Relaxed structures: In0.25Ga0.75As0.1875Sb0.8125/Al0.5625Ga0.4375Sb on GaSb(001)

Each layer is strained to the substrate's lattice, and an alloy is one quasirandom cell.

A superlattice of the two layers (Al13As4Ga28In7Sb44), relaxed in r2SCAN:
96
Lattice="8.6394 0 0 0 8.6394 0 0 0 36.9522" pbc="T T T"
Ga 4.328 4.349 0.712
Ga 8.631 4.367 0.689
In 0.104 8.608 0.762
Ga 4.224 8.597 0.781
Sb 2.152 4.41 2.202
Sb 6.489 4.401 2.243
As 2.252 8.546 2.285
Sb 6.401 8.568 2.268
In 2.167 2.088 3.772
Ga 6.474 6.498 3.842
Ga 2.185 6.555 3.758
In 6.49 2.155 3.908
Sb 0.022 6.515 5.328
Sb 4.313 6.499 5.344
Sb 0.053 2.125 5.589
Sb 4.281 2.134 5.552
Ga 4.322 4.373 6.897
Ga 8.638 4.4 6.935
Ga 0.086 8.549 7.039
Ga 4.245 8.577 6.998
Sb 2.19 4.44 8.392
As 2.187 8.503 8.402
Sb 6.444 4.359 8.47
Sb 6.461 8.611 8.484
In 2.174 2.067 9.856
Ga 2.26 6.56 9.938
Ga 6.451 2.158 9.976
Ga 6.351 6.497 10.044
Sb 0.019 6.455 11.364
As 4.274 6.527 11.441
Sb 8.582 2.212 11.506
Sb 4.361 2.135 11.575
Ga 4.304 4.48 12.874
Ga 0.012 4.392 12.96
Ga 4.258 8.498 13
In 0.079 8.59 13.122
Sb 2.184 4.428 14.448
Sb 6.457 4.461 14.432
As 2.298 8.519 14.538
Sb 6.359 8.52 14.59
In 2.234 2.084 15.996
Ga 2.198 6.549 16.035
In 6.428 2.214 16.08
Ga 6.457 6.445 16.157
Sb 0.033 6.499 17.595
Sb 0.033 2.147 17.71
Sb 4.298 6.465 17.666
Sb 4.303 2.178 17.838
Al 0.033 4.351 19.176
Al 0.002 8.612 19.216
Ga 4.289 4.369 19.273
Al 4.324 8.598 19.262
Sb 6.495 4.341 20.731
Sb 2.143 4.344 20.788
Sb 2.151 8.61 20.781
Sb 6.494 8.618 20.783
Al 2.158 2.159 22.295
Ga 6.487 2.177 22.271
Ga 2.152 6.473 22.333
Ga 6.491 6.46 22.307
Sb 4.337 2.167 23.818
Sb 8.626 2.167 23.827
Sb 4.328 6.47 23.828
Sb 8.635 6.471 23.847
Al 4.33 -0.001 25.361
Al 8.631 0.002 25.371
Ga 4.325 4.319 25.355
Ga 8.635 4.317 25.362
Sb 2.161 4.315 26.883
Sb 6.479 4.32 26.894
Sb 2.163 8.638 26.9
Sb 6.478 8.626 26.916
Al 2.159 2.163 28.437
Al 6.48 2.158 28.439
Al 2.156 6.469 28.438
Ga 6.478 6.465 28.436
Sb 4.321 2.159 29.974
Sb 8.637 2.161 29.983
Sb 4.33 6.473 29.974
Sb 8.624 6.471 29.985
Ga 4.337 4.315 31.494
Al 8.619 4.313 31.537
Al 4.323 8.638 31.521
Al 8.633 8.638 31.527
Sb 2.19 4.309 33.012
Sb 6.473 0.013 33.076
Sb 6.443 4.303 33.082
Sb 2.162 8.636 33.062
Ga 2.187 6.447 34.541
Ga 6.445 2.15 34.644
Al 2.182 2.177 34.593
Ga 6.448 6.485 34.582
Sb 0.013 6.417 36.018
Sb 0.007 2.239 36.104
Sb 4.299 6.489 36.124
Sb 4.299 2.138 36.207
